Relaxed structures from a DFT study of the etch step HF(g) → F (on 1 Hf) + H (on 1 O) (HF splitting its H-F bond, starting over Hf and O) on hydroxylated monoclinic HfO2(001), with 7.6 bridging OH per nm²

They can include metastable forms and reference structures, such as a clean host or a free molecule. Learned potentials proposed many of the starting structures, and made any amorphous part.

A slab (FH17Hf32O72), relaxed in r2SCAN+rVV10 with the first 36 atoms held:
122
Lattice="10.179 0 0 0 10.3684 0 0 0 27.5" pbc="T T F"
H 3.292 1.962 6
H 8.381 1.962 6.001
H 3.289 7.146 6
H 8.379 7.145 6
O 3.831 1.323 6.473
O 8.92 1.323 6.473
O 3.829 6.508 6.472
O 8.919 6.507 6.472
H 0.565 0.193 6.641
H 5.654 0.192 6.641
H 0.564 5.377 6.64
H 5.653 5.374 6.643
O 4.339 3.886 6.775
O 9.429 3.885 6.775
O 4.34 9.069 6.774
O 9.429 9.069 6.774
O 1.188 0.791 7.1
O 6.277 0.791 7.099
O 1.187 5.975 7.099
O 6.276 5.973 7.1
Hf 2.993 4.966 7.691
Hf 8.083 4.966 7.691
Hf 2.994 10.15 7.691
Hf 8.083 10.15 7.691
Hf 5.069 2.405 7.925
Hf 10.159 2.406 7.924
Hf 5.069 7.59 7.924
Hf 10.158 7.59 7.924
O 1.733 3.438 8.218
O 6.823 3.437 8.218
O 1.733 8.621 8.218
O 6.823 8.621 8.218
O 3.591 1.225 9.029
O 8.681 1.225 9.029
O 3.591 6.409 9.028
O 8.681 6.409 9.028
O 4.034 3.886 9.307
O 9.123 3.885 9.307
O 4.04 9.072 9.311
O 9.119 9.072 9.318
O 0.811 1.644 9.837
O 5.91 1.639 9.836
O 0.817 6.829 9.829
O 5.904 6.829 9.83
Hf 2.462 2.768 10.195
Hf 7.557 2.771 10.205
Hf 2.464 7.956 10.198
Hf 7.545 7.962 10.206
Hf 4.694 5.402 10.648
Hf 9.79 5.402 10.648
Hf 4.715 0.211 10.662
Hf 9.784 0.218 10.662
O 1.297 4.26 10.933
O 6.383 4.255 10.937
O 1.297 9.447 10.933
O 6.396 9.443 10.972
O 3.137 1.325 11.596
O 8.208 1.328 11.636
O 3.13 6.512 11.59
O 8.215 6.515 11.594
O 3.614 3.839 11.867
O 8.711 3.835 11.862
O 3.628 9.022 11.869
O 8.713 9.032 11.895
O 0.361 0.899 12.528
O 5.461 0.903 12.547
O 0.356 6.087 12.52
O 5.46 6.095 12.51
Hf 2.043 4.944 12.809
Hf 7.155 4.966 12.788
Hf 2.049 10.116 12.81
Hf 7.167 10.138 12.873
Hf 4.254 2.381 13.25
Hf 9.373 2.384 13.289
Hf 4.301 7.581 13.263
Hf 9.375 7.591 13.278
O 0.839 3.52 13.617
O 5.914 3.537 13.615
O 0.88 8.657 13.592
O 5.978 8.679 13.625
O 2.686 1.264 14.158
O 2.731 6.446 14.153
O 7.802 6.468 14.167
O 7.774 1.292 14.293
O 3.157 3.927 14.433
O 8.235 3.965 14.396
O 3.18 9.111 14.419
O 8.304 9.142 14.495
O 4.974 1.757 15.223
O 10.093 1.757 15.215
O 5.018 6.916 15.244
O 10.111 6.888 15.241
Hf 6.692 2.823 15.454
Hf 1.701 7.901 15.505
Hf 6.789 7.93 15.534
Hf 1.68 2.751 15.55
Hf 3.721 0.202 15.773
Hf 3.758 5.385 15.776
Hf 8.846 5.377 15.771
Hf 8.909 0.248 15.958
O 0.509 9.507 16.225
O 5.604 4.426 16.339
O 5.513 9.523 16.293
O 0.477 4.372 16.36
O 2.44 1.323 16.717
H 6.237 5.083 16.72
O 7.477 6.408 16.712
O 2.421 6.459 16.706
H 6.117 10.147 16.745
O 7.136 1.224 16.797
H 1.102 4.971 16.816
O 8.065 3.7 16.912
H 1.005 9.99 16.91
O 2.94 3.855 16.992
O 2.884 9.023 16.983
O 7.942 9.004 17.012
H 8.747 3.132 17.293
H 3.421 3.191 17.49
H 3.433 8.393 17.457
F 9.469 0.948 17.734
H 7.408 1.415 17.703
H 8.35 8.453 17.682

A slab (FH17Hf32O72), relaxed in r2SCAN+rVV10 with the first 36 atoms held:
122
Lattice="10.179 0 0 0 10.3684 0 0 0 27.5" pbc="T T F"
H 3.292 1.962 6
H 8.381 1.962 6.001
H 3.289 7.146 6
H 8.379 7.145 6
O 3.831 1.323 6.473
O 8.92 1.323 6.473
O 3.829 6.508 6.472
O 8.919 6.507 6.472
H 0.565 0.193 6.641
H 5.654 0.192 6.641
H 0.564 5.377 6.64
H 5.653 5.374 6.643
O 4.339 3.886 6.775
O 9.429 3.885 6.775
O 4.34 9.069 6.774
O 9.429 9.069 6.774
O 1.188 0.791 7.1
O 6.277 0.791 7.099
O 1.187 5.975 7.099
O 6.276 5.973 7.1
Hf 2.993 4.966 7.691
Hf 8.083 4.966 7.691
Hf 2.994 10.15 7.691
Hf 8.083 10.15 7.691
Hf 5.069 2.405 7.925
Hf 10.159 2.406 7.924
Hf 5.069 7.59 7.924
Hf 10.158 7.59 7.924
O 1.733 3.438 8.218
O 6.823 3.437 8.218
O 1.733 8.621 8.218
O 6.823 8.621 8.218
O 3.591 1.225 9.029
O 8.681 1.225 9.029
O 3.591 6.409 9.028
O 8.681 6.409 9.028
O 4.034 3.885 9.306
O 9.123 3.885 9.307
O 4.036 9.073 9.317
O 9.12 9.07 9.318
O 0.819 1.634 9.826
O 5.904 1.642 9.843
O 0.821 6.822 9.818
O 5.905 6.83 9.833
Hf 2.464 2.765 10.197
Hf 7.555 2.772 10.202
Hf 2.461 7.955 10.198
Hf 7.545 7.964 10.212
Hf 4.701 5.397 10.643
Hf 9.782 5.409 10.648
Hf 4.714 0.212 10.672
Hf 9.788 0.219 10.654
O 1.286 4.249 10.937
O 6.384 4.254 10.942
O 1.294 9.438 10.951
O 6.396 9.447 10.97
O 3.131 1.324 11.615
O 8.218 1.326 11.608
O 3.136 6.509 11.581
O 8.212 6.516 11.6
O 3.613 3.834 11.86
O 8.705 3.841 11.866
O 3.622 9.022 11.884
O 8.719 9.036 11.901
O 0.379 0.925 12.509
O 0.375 6.123 12.489
O 5.454 6.083 12.519
O 5.446 0.889 12.569
Hf 7.143 4.944 12.815
Hf 2.053 4.97 12.781
Hf 2.043 10.127 12.817
Hf 7.177 10.142 12.878
Hf 4.263 2.389 13.271
Hf 9.347 2.376 13.269
Hf 4.325 7.585 13.259
Hf 9.37 7.588 13.286
O 5.907 3.514 13.622
O 0.813 3.567 13.636
O 0.878 8.682 13.628
O 5.99 8.678 13.622
O 2.751 6.459 14.139
O 2.666 1.271 14.222
O 7.787 1.311 14.199
O 7.798 6.468 14.171
O 8.23 3.947 14.414
O 3.139 3.956 14.396
O 3.203 9.12 14.445
O 8.304 9.151 14.517
O 10.107 1.738 15.187
O 10.149 6.809 15.184
O 4.9 1.78 15.29
O 5.026 6.939 15.257
Hf 6.724 2.738 15.529
Hf 1.613 2.832 15.46
Hf 1.695 7.87 15.498
Hf 6.805 7.956 15.549
Hf 3.739 0.162 15.781
Hf 3.787 5.385 15.754
Hf 8.833 5.362 15.777
Hf 8.863 0.279 16.036
O 0.408 9.292 16.307
O 5.529 9.603 16.264
O 0.482 4.385 16.373
O 5.584 4.408 16.354
H 6.161 10.296 16.615
O 7.241 1.217 16.692
O 2.449 6.448 16.706
O 7.516 6.451 16.717
O 2.321 1.296 16.814
H 1.117 4.994 16.802
H 6.219 5.025 16.775
O 8.044 3.747 16.936
O 2.939 3.8 16.908
O 2.87 9.056 17.028
O 7.902 9.015 17.073
H 0.736 9.549 17.177
H 1.621 0.977 17.406
H 8.529 3.145 17.509
H 3.45 3.2 17.454
H 3.415 8.418 17.498
H 8.401 8.372 17.582
F 9.843 0.887 17.699

A slab (FH17Hf32O72), relaxed in r2SCAN+rVV10 with the first 36 atoms held:
122
Lattice="10.179 0 0 0 10.3684 0 0 0 27.5" pbc="T T F"
H 3.292 1.962 6
H 8.381 1.962 6.001
H 3.289 7.146 6
H 8.379 7.145 6
O 3.831 1.323 6.473
O 8.92 1.323 6.473
O 3.829 6.508 6.472
O 8.919 6.507 6.472
H 0.565 0.193 6.641
H 5.654 0.192 6.641
H 0.564 5.377 6.64
H 5.653 5.374 6.643
O 4.339 3.886 6.775
O 9.429 3.885 6.775
O 4.34 9.069 6.774
O 9.429 9.069 6.774
O 1.188 0.791 7.1
O 6.277 0.791 7.099
O 1.187 5.975 7.099
O 6.276 5.973 7.1
Hf 2.993 4.966 7.691
Hf 8.083 4.966 7.691
Hf 2.994 10.15 7.691
Hf 8.083 10.15 7.691
Hf 5.069 2.405 7.925
Hf 10.159 2.406 7.924
Hf 5.069 7.59 7.924
Hf 10.158 7.59 7.924
O 1.733 3.438 8.218
O 6.823 3.437 8.218
O 1.733 8.621 8.218
O 6.823 8.621 8.218
O 3.591 1.225 9.029
O 8.681 1.225 9.029
O 3.591 6.409 9.028
O 8.681 6.409 9.028
O 4.035 3.885 9.305
O 9.122 3.885 9.307
O 4.037 9.073 9.316
O 9.121 9.071 9.318
O 0.817 1.639 9.83
O 5.904 1.642 9.842
O 0.818 6.826 9.822
O 5.905 6.829 9.833
Hf 2.465 2.766 10.197
Hf 7.554 2.772 10.201
Hf 2.461 7.958 10.198
Hf 7.546 7.963 10.211
Hf 4.702 5.397 10.643
Hf 9.782 5.408 10.648
Hf 4.713 0.211 10.672
Hf 9.788 0.219 10.655
O 1.29 4.253 10.932
O 6.385 4.255 10.942
O 1.299 9.448 10.943
O 6.396 9.447 10.968
O 3.129 1.324 11.617
O 8.217 1.328 11.608
O 3.137 6.509 11.579
O 8.211 6.516 11.6
O 3.616 3.831 11.859
O 8.705 3.843 11.867
O 3.623 9.023 11.88
O 8.719 9.035 11.899
O 0.372 0.917 12.52
O 0.369 6.11 12.495
O 5.453 6.081 12.521
O 5.447 0.887 12.567
Hf 7.141 4.943 12.816
Hf 2.056 4.969 12.778
Hf 2.043 10.126 12.818
Hf 7.177 10.141 12.874
Hf 4.262 2.384 13.274
Hf 9.351 2.386 13.268
Hf 4.323 7.585 13.257
Hf 9.37 7.584 13.283
O 5.911 3.504 13.62
O 0.825 3.559 13.628
O 0.892 8.656 13.598
O 5.989 8.678 13.623
O 2.748 6.457 14.136
O 2.661 1.269 14.228
O 7.794 1.31 14.199
O 7.796 6.471 14.171
O 3.144 3.955 14.396
O 8.23 3.955 14.418
O 3.207 9.119 14.439
O 8.306 9.147 14.511
O 10.097 1.775 15.199
O 10.13 6.826 15.201
O 5.016 6.944 15.25
O 4.902 1.765 15.289
Hf 6.719 2.739 15.534
Hf 1.618 2.837 15.464
Hf 1.693 7.867 15.487
Hf 6.805 7.939 15.544
Hf 3.734 0.151 15.787
Hf 3.786 5.385 15.753
Hf 8.819 5.365 15.79
Hf 8.865 0.288 15.99
O 0.483 9.396 16.187
O 5.578 4.404 16.347
O 5.525 9.591 16.293
O 0.482 4.394 16.368
H 6.171 10.313 16.57
O 7.231 1.206 16.687
H 6.222 5.057 16.715
O 2.442 6.444 16.702
O 7.425 6.392 16.699
O 2.334 1.304 16.827
H 1.116 5.015 16.786
O 8.05 3.734 16.94
O 2.939 3.805 16.914
O 2.871 9.038 17.03
O 8.004 8.966 16.988
H 0.718 9.579 17.105
H 1.641 0.963 17.413
H 3.461 3.198 17.441
H 8.551 3.122 17.488
H 3.414 8.394 17.493
F 9.79 0.835 17.708
H 7.823 8.933 17.929
